Relaxed structures: Immm K2PtS2(011) on P-3m1 CaMg2As2(10-11)

7 cells of K2PtS2(011) on 4 of CaMg2As2(10-11), with [5-11] along [01-1-1]; the film is strained by −1.3% and −4.4% in the plane and +2.6% along its normal. The learned potential PET-MAD placed the film on the substrate, for up to three pairs of terminations. DFT then relaxed up to 6 Å on each side of the interface, with the rest of the substrate held and the rest of the film rigid, and the same atoms of each slab alone.

The interface (48 As, 24 Ca, 56 K, 48 Mg, 28 Pt and 56 S atoms), relaxed in r2SCAN+rVV10:
260
Lattice="-6.5032 8.031 0 -10.8386 -8.031 0 0 0 56" pbc="T T F"
Mg -13.008 -4.221 7.455
Mg -8.672 -4.221 7.455
Mg -10.84 3.81 7.455
Mg -6.504 3.81 7.455
As -10.84 -2.888 7.888
As -6.504 -2.888 7.888
As -8.672 5.143 7.888
As -4.336 5.143 7.888
Ca -13.007 -0.696 8.255
Ca -8.672 -0.696 8.255
Ca -4.336 -0.696 8.255
Ca -6.504 7.335 8.255
As -15.176 1.392 8.433
As -10.84 1.392 8.433
As -6.505 1.392 8.433
As -2.17 1.392 8.433
Mg -10.84 -5.38 9.251
Mg -13.007 2.651 9.251
Mg -8.672 2.651 9.251
Mg -4.336 2.651 9.251
Mg -15.175 -2.49 10.507
Mg -10.839 -2.49 10.507
Mg -6.504 -2.49 10.507
Mg -8.672 5.541 10.507
As -13.008 -1.154 11.232
As -8.672 -1.154 11.232
As -4.337 -1.154 11.232
As -6.505 6.877 11.232
Ca -15.174 1.017 11.516
Ca -10.839 1.017 11.516
Ca -6.503 1.017 11.516
Ca -2.168 1.017 11.516
As -10.839 -4.871 11.83
As -13.007 3.16 11.83
As -8.672 3.16 11.83
As -4.336 3.16 11.83
Mg -13.006 -3.554 12.515
Mg -8.671 -3.554 12.515
Mg -10.839 4.477 12.515
Mg -6.503 4.477 12.515
Mg -13.006 -0.702 13.839
Mg -8.671 -0.702 13.839
Mg -4.335 -0.702 13.839
Mg -6.503 7.329 13.839
As -15.174 0.606 14.562
As -10.839 0.606 14.562
As -6.503 0.606 14.562
As -2.168 0.606 14.562
Ca -10.839 -5.266 14.837
Ca -13.006 2.765 14.837
Ca -8.671 2.765 14.837
Ca -4.335 2.765 14.837
As -13.006 -3.107 15.111
As -8.671 -3.107 15.111
As -4.335 -3.107 15.111
As -6.503 4.924 15.111
Mg -15.174 -1.799 15.834
Mg -10.839 -1.799 15.834
Mg -6.503 -1.799 15.834
Mg -8.671 6.232 15.834
Mg -15.174 1.053 17.158
Mg -10.839 1.053 17.158
Mg -6.503 1.053 17.158
Mg -2.168 1.053 17.158
As -10.839 -5.669 17.881
As -13.006 2.362 17.881
As -8.671 2.362 17.881
As -4.335 2.362 17.881
Ca -13.006 -3.511 18.156
Ca -8.671 -3.511 18.156
Ca -10.839 4.52 18.156
Ca -6.503 4.52 18.156
As -15.174 -1.352 18.43
As -10.839 -1.352 18.43
As -6.503 -1.352 18.43
As -2.168 -1.352 18.43
Mg -13.006 -0.043 19.154
Mg -8.671 -0.043 19.154
Mg -4.335 -0.043 19.154
Mg -6.503 7.988 19.154
Mg -10.839 -5.223 20.477
Mg -13.006 2.808 20.477
Mg -8.671 2.808 20.477
Mg -4.335 2.808 20.477
As -8.677 -3.881 21.137
As -13.003 -3.927 21.226
As -10.835 4.137 21.17
As -6.506 4.094 21.238
Ca -15.186 -1.826 21.502
Ca -10.881 -1.759 21.45
Ca -6.492 -1.728 21.474
Ca -8.636 6.277 21.488
As -10.842 -7.634 21.725
As -13.026 0.417 21.674
As -8.674 0.388 21.759
As -4.316 0.398 21.82
Mg -8.697 -6.271 22.378
Mg -10.826 1.727 22.416
Mg -2.159 1.728 22.55
Mg -6.504 1.692 22.557
Mg -8.798 -3.293 23.669
Mg -10.735 4.719 23.716
Mg -12.995 -3.51 23.872
Mg -6.492 4.521 23.878
As -6.526 -2.123 24.522
Ca -13.08 -0.095 24.452
As -10.908 -2.107 24.611
Ca -17.227 -0.034 24.603
Mg -6.529 -4.667 24.746
As -15.16 -2.243 24.679
As -8.608 5.878 24.659
Ca -8.821 0.001 24.802
As -8.647 -5.938 24.955
Ca -4.25 -0.095 25.002
As -10.938 2.066 24.993
As -6.603 2.124 25.195
As -2.002 2.173 25.208
Mg -10.512 -4.422 25.842
Mg -8.934 3.468 25.795
Mg -4.339 3.327 25.937
K -6.885 -1.505 27.787
K -12.705 -0.206 27.844
K -7.293 5.661 27.847
K -13.029 3.148 27.954
K -12.58 -3.507 28.058
S -9.42 -3.472 28.147
S -3.778 -0.95 28.126
S -9.527 0.062 28.145
K -1.345 0.962 28.176
K -7.099 1.956 28.31
S -9.607 3.612 28.304
S -15.475 1.182 28.493
S -3.971 2.538 28.471
S -15.159 -2.148 28.599
Pt -4.357 -2.812 29.461
Pt -10.291 -1.712 29.475
Pt -10.456 1.759 29.49
Pt -4.702 0.606 29.616
Pt -10.02 -5.14 29.676
Pt -16.223 -0.53 29.868
Pt -5.05 4.064 29.852
S -5.503 -1.257 30.772
S -11.278 -0.023 30.777
S -11.528 3.4 30.818
S -11.067 -3.42 30.897
S -10.757 -6.861 31.101
S -5.724 2.164 31.088
S -6.165 5.677 31.127
K -7.931 -3.211 31.381
K -2.383 -0.882 31.43
K -8.227 0.223 31.415
K -14.07 1.417 31.417
K -8.496 3.698 31.43
K -13.795 -1.987 31.487
K -2.645 2.6 31.487
K -10.668 -5.187 33.681
K -5.094 -2.892 33.681
K -10.978 -1.745 33.681
K -5.404 0.55 33.681
K -11.288 1.697 33.681
K -5.714 3.992 33.681
K -6.023 7.434 33.681
S -7.519 -4.872 34.168
S -13.403 -3.725 34.168
S -7.829 -1.43 34.168
S -13.713 -0.283 34.168
S -2.255 0.864 34.168
S -8.138 2.012 34.168
S -8.448 5.453 34.168
Pt -8.594 -3.236 35.452
Pt -14.478 -2.089 35.452
Pt -3.02 -0.941 35.452
Pt -8.903 0.206 35.452
Pt -14.787 1.353 35.452
Pt -3.329 2.501 35.452
Pt -9.213 3.648 35.452
S -9.354 -5.043 36.735
S -3.78 -2.748 36.735
S -9.664 -1.601 36.735
S -15.548 -0.453 36.735
S -4.09 0.694 36.735
S -9.974 1.841 36.735
S -4.4 4.136 36.735
K -12.09 -3.578 37.22
K -6.516 -1.283 37.22
K -12.4 -0.136 37.22
K -0.942 1.011 37.22
K -6.826 2.159 37.22
K -12.71 3.306 37.22
K -7.135 5.6 37.22
K -9.277 -3.311 39.452
K -15.161 -2.164 39.452
K -3.703 -1.016 39.452
K -9.587 0.131 39.452
K -15.471 1.278 39.452
K -4.013 2.426 39.452
K -9.896 3.573 39.452
S -11.702 -5.291 39.939
S -6.128 -2.996 39.939
S -12.011 -1.849 39.939
S -6.437 0.445 39.939
S -12.321 1.593 39.939
S -6.747 3.887 39.939
S -7.057 7.329 39.939
Pt -6.893 -4.802 41.223
Pt -12.777 -3.655 41.223
Pt -7.202 -1.36 41.223
Pt -13.086 -0.213 41.223
Pt -1.628 0.934 41.223
Pt -7.512 2.082 41.223
Pt -7.822 5.524 41.223
S -7.963 -3.167 42.507
S -13.847 -2.02 42.507
S -2.389 -0.872 42.507
S -8.273 0.275 42.507
S -14.156 1.422 42.507
S -2.699 2.57 42.507
S -8.582 3.717 42.507
K -10.389 -5.144 42.992
K -4.815 -2.849 42.992
K -10.699 -1.702 42.992
K -16.583 -0.555 42.992
K -5.125 0.592 42.992
K -11.008 1.74 42.992
K -5.434 4.034 42.992
K -7.559 -4.862 45.177
K -13.443 -3.715 45.177
K -7.868 -1.42 45.177
K -13.752 -0.273 45.177
K -2.294 0.874 45.177
K -8.178 2.021 45.177
K -8.488 5.463 45.177
S -9.995 -6.84 45.686
S -10.305 -3.398 45.686
S -4.731 -1.104 45.686
S -10.615 0.043 45.686
S -5.04 2.338 45.686
S -10.924 3.485 45.686
S -5.35 5.78 45.686
Pt -11.087 -5.204 46.964
Pt -5.513 -2.909 46.964
Pt -11.396 -1.762 46.964
Pt -5.822 0.533 46.964
Pt -11.706 1.68 46.964
Pt -6.132 3.974 46.964
Pt -6.442 7.416 46.964
S -12.121 -3.565 48.264
S -6.547 -1.271 48.264
S -12.431 -0.124 48.264
S -0.973 1.024 48.264
S -6.857 2.171 48.264
S -12.741 3.318 48.264
S -7.166 5.613 48.264
K -8.939 -3.225 48.623
K -14.823 -2.078 48.623
K -3.365 -0.93 48.623
K -9.248 0.217 48.623
K -15.132 1.364 48.623
K -3.674 2.512 48.623
K -9.558 3.659 48.623

The strained slab of Immm K2PtS2(011) alone (56 K, 28 Pt and 56 S atoms), relaxed in r2SCAN+rVV10:
140
Lattice="-6.5032 8.031 0 -10.8386 -8.031 0 0 0 33.6" pbc="T T F"
K -6.502 -4.806 6.524
K -12.385 -3.658 6.524
K -6.811 -1.363 6.523
K -12.697 -0.216 6.523
K -1.239 0.932 6.524
K -7.123 2.077 6.525
K -7.43 5.519 6.521
S -9.214 -3.33 6.83
S -15.099 -2.183 6.83
S -3.641 -1.036 6.829
S -9.528 0.111 6.826
S -15.411 1.259 6.828
S -3.952 2.406 6.829
S -9.835 3.554 6.829
Pt -9.94 -5.131 8.141
Pt -4.366 -2.837 8.141
Pt -10.25 -1.689 8.14
Pt -16.134 -0.542 8.141
Pt -4.675 0.605 8.141
Pt -10.559 1.752 8.14
Pt -4.985 4.047 8.141
S -10.716 -6.937 9.436
S -11.023 -3.495 9.438
S -5.45 -1.2 9.437
S -11.336 -0.053 9.435
S -5.76 2.241 9.437
S -11.643 3.388 9.437
S -6.069 5.683 9.437
K -7.901 -3.181 9.94
K -13.786 -2.032 9.939
K -2.328 -0.886 9.94
K -8.214 0.262 9.94
K -14.098 1.411 9.942
K -2.638 2.559 9.94
K -8.521 3.705 9.94
K -10.646 -5.191 12.148
K -5.072 -2.897 12.148
K -10.956 -1.749 12.148
K -16.84 -0.602 12.148
K -5.382 0.545 12.148
K -11.265 1.693 12.148
K -5.691 3.987 12.148
S -7.497 -4.877 12.635
S -13.38 -3.729 12.635
S -7.806 -1.435 12.635
S -13.69 -0.288 12.635
S -2.232 0.86 12.635
S -8.116 2.007 12.635
S -8.426 5.449 12.635
Pt -8.571 -3.24 13.919
Pt -14.455 -2.093 13.919
Pt -2.997 -0.946 13.919
Pt -8.881 0.201 13.919
Pt -14.765 1.349 13.919
Pt -3.307 2.496 13.919
Pt -9.191 3.643 13.919
S -9.332 -5.047 15.202
S -3.758 -2.753 15.202
S -9.642 -1.605 15.202
S -15.525 -0.458 15.202
S -4.068 0.689 15.202
S -9.951 1.837 15.202
S -4.377 4.131 15.202
K -12.068 -3.582 15.687
K -6.494 -1.288 15.687
K -12.377 -0.141 15.687
K -0.919 1.007 15.687
K -6.803 2.154 15.687
K -12.687 3.301 15.687
K -7.113 5.596 15.687
K -9.255 -3.315 17.919
K -15.139 -2.168 17.919
K -3.681 -1.021 17.919
K -9.564 0.126 17.919
K -15.448 1.274 17.919
K -3.99 2.421 17.919
K -9.874 3.568 17.919
S -11.679 -5.296 18.407
S -6.105 -3.001 18.407
S -11.989 -1.854 18.407
S -6.415 0.441 18.407
S -12.299 1.588 18.407
S -6.725 3.883 18.407
S -7.034 7.325 18.407
Pt -6.87 -4.807 19.69
Pt -12.754 -3.659 19.69
Pt -7.18 -1.365 19.69
Pt -13.064 -0.217 19.69
Pt -1.606 0.93 19.69
Pt -7.49 2.077 19.69
Pt -7.799 5.519 19.69
S -7.941 -3.171 20.974
S -13.825 -2.024 20.974
S -2.366 -0.877 20.974
S -8.25 0.27 20.974
S -14.134 1.418 20.974
S -2.676 2.565 20.974
S -8.56 3.712 20.974
K -10.367 -5.149 21.459
K -4.793 -2.854 21.459
K -10.676 -1.707 21.459
K -16.56 -0.559 21.459
K -5.102 0.588 21.459
K -10.986 1.735 21.459
K -5.412 4.03 21.459
K -7.536 -4.867 23.644
K -13.42 -3.72 23.644
K -7.846 -1.425 23.644
K -13.73 -0.278 23.644
K -2.272 0.87 23.644
K -8.156 2.017 23.644
K -8.465 5.459 23.644
S -9.973 -6.845 24.154
S -10.283 -3.403 24.154
S -4.708 -1.108 24.154
S -10.592 0.039 24.154
S -5.018 2.333 24.154
S -10.902 3.481 24.154
S -5.328 5.775 24.154
Pt -11.064 -5.208 25.431
Pt -5.49 -2.914 25.431
Pt -11.374 -1.767 25.431
Pt -5.8 0.528 25.431
Pt -11.684 1.675 25.431
Pt -6.109 3.97 25.431
Pt -6.419 7.412 25.431
S -12.099 -3.57 26.732
S -6.525 -1.275 26.732
S -12.409 -0.128 26.732
S -0.951 1.019 26.732
S -6.834 2.166 26.732
S -12.718 3.314 26.732
S -7.144 5.608 26.732
K -8.916 -3.229 27.09
K -14.8 -2.082 27.09
K -3.342 -0.935 27.09
K -9.226 0.212 27.09
K -15.11 1.36 27.09
K -3.652 2.507 27.09
K -9.536 3.654 27.09
